Relaxed surfaces of Ti3ON (C2/m)

Miller indices refer to the conventional cell with roughly a = 5.1 Å, b = 8.9 Å, c = 5.1 Å, beta = 109.5°. A slab's termination, or an adsorbate's site, needn't be the most stable one. Unless it was free, the lattice is the bulk crystal's, which may come from another functional.

A (131) slab (8 N, 8 O and 24 Ti atoms), relaxed in RPBE:
40
Lattice="6.7495 0 0 2.6782 8.0622 0 0 0 21.2411" pbc="T T F"
O 3.696 0.991 7.23
N 6.48 2.323 7.293
N 5.034 5.035 7.25
O 7.823 6.347 7.275
Ti 4.499 3.019 7.477
Ti 6.938 4.344 7.543
Ti 5.752 6.983 7.508
Ti 5.677 0.414 7.567
Ti 1.725 1.666 7.571
Ti 3.096 5.671 7.553
Ti 6.41 2.321 9.474
Ti 5.042 5.053 9.502
Ti 7.812 6.385 9.476
Ti 3.662 7.693 9.54
N 5.737 0.333 9.594
Ti 3.731 0.983 9.569
O 1.677 1.68 9.605
Ti 2.385 3.712 9.623
O 7.076 4.357 9.617
N 3.036 5.694 9.554
N 3.745 0.996 11.647
O 5.084 5.034 11.624
Ti 3.025 5.679 11.618
O 3.734 7.711 11.636
Ti 5.751 0.346 11.672
Ti 1.748 1.698 11.701
N 2.374 3.697 11.687
Ti 7.118 4.339 11.739
Ti 4.348 3.006 11.765
Ti 5.751 7.071 11.767
Ti 3.805 0.915 13.674
Ti 6.408 2.409 13.733
Ti 2.315 3.72 13.688
Ti 5.222 5.047 13.698
Ti 3.686 7.725 13.67
Ti 7.661 6.372 13.764
N 5.68 7.068 13.948
O 5.786 0.337 14.011
O 4.337 3.044 13.966
N 7.127 4.356 13.991

A (131) slab with H added as an adsorbate (1 H, 8 N, 8 O and 24 Ti atoms), relaxed in RPBE with the first 20 atoms held:
41
Lattice="6.7495 0 0 2.6782 8.0622 0 0 0 21.2411" pbc="T T F"
O 3.696 0.991 5.98
N 6.48 2.323 6.043
N 5.034 5.035 6
O 7.823 6.347 6.025
Ti 4.499 3.019 6.227
Ti 5.677 0.414 6.317
Ti 1.725 1.666 6.321
Ti 6.938 4.344 6.293
Ti 3.096 5.671 6.303
Ti 5.752 6.983 6.258
Ti 6.41 2.321 8.224
Ti 7.812 6.385 8.226
N 5.737 0.333 8.344
Ti 3.731 0.983 8.319
Ti 5.042 5.053 8.252
N 3.036 5.694 8.304
Ti 3.662 7.693 8.29
O 1.677 1.68 8.355
Ti 2.385 3.712 8.373
O 7.076 4.357 8.367
Ti 5.748 0.353 10.418
N 3.741 0.996 10.399
Ti 1.745 1.694 10.45
N 2.373 3.691 10.432
O 5.074 5.037 10.375
Ti 3.005 5.685 10.379
O 3.74 7.706 10.381
Ti 4.347 3.003 10.51
Ti 7.111 4.332 10.483
Ti 5.758 7.07 10.511
Ti 3.795 0.913 12.423
Ti 2.305 3.71 12.426
Ti 5.23 5.039 12.44
Ti 3.672 7.726 12.406
Ti 6.415 2.395 12.481
H 3.023 5.718 12.47
Ti 7.663 6.371 12.5
O 4.329 3.04 12.712
N 7.121 4.347 12.745
N 5.673 7.065 12.689
O 5.777 0.344 12.767

A (131) slab with H added as an adsorbate (1 H, 8 N, 8 O and 24 Ti atoms), relaxed in RPBE with the first 20 atoms held:
41
Lattice="6.7495 0 0 2.6782 8.0622 0 0 0 21.2411" pbc="T T F"
O 3.696 0.991 5.98
N 6.48 2.323 6.043
N 5.034 5.035 6
O 7.823 6.347 6.025
Ti 4.499 3.019 6.227
Ti 5.677 0.414 6.317
Ti 1.725 1.666 6.321
Ti 6.938 4.344 6.293
Ti 3.096 5.671 6.303
Ti 5.752 6.983 6.258
Ti 6.41 2.321 8.224
Ti 7.812 6.385 8.226
N 5.737 0.333 8.344
Ti 3.731 0.983 8.319
Ti 5.042 5.053 8.252
N 3.036 5.694 8.304
Ti 3.662 7.693 8.29
O 1.677 1.68 8.355
Ti 2.385 3.712 8.373
O 7.076 4.357 8.367
Ti 5.723 0.324 10.426
N 3.732 0.994 10.41
Ti 1.744 1.697 10.446
N 2.383 3.696 10.441
O 5.096 5.027 10.362
Ti 3.032 5.68 10.352
O 3.711 7.717 10.406
Ti 4.35 3.001 10.51
Ti 7.138 4.361 10.487
Ti 5.717 7.076 10.518
Ti 3.762 0.905 12.433
Ti 2.343 3.819 12.446
Ti 5.255 5.026 12.417
Ti 3.601 7.579 12.449
Ti 6.446 2.388 12.459
Ti 7.655 6.378 12.565
O 5.738 0.365 12.743
O 4.354 3.055 12.7
N 7.128 4.345 12.734
N 5.652 7.049 12.695
H 2.723 5.866 13.255
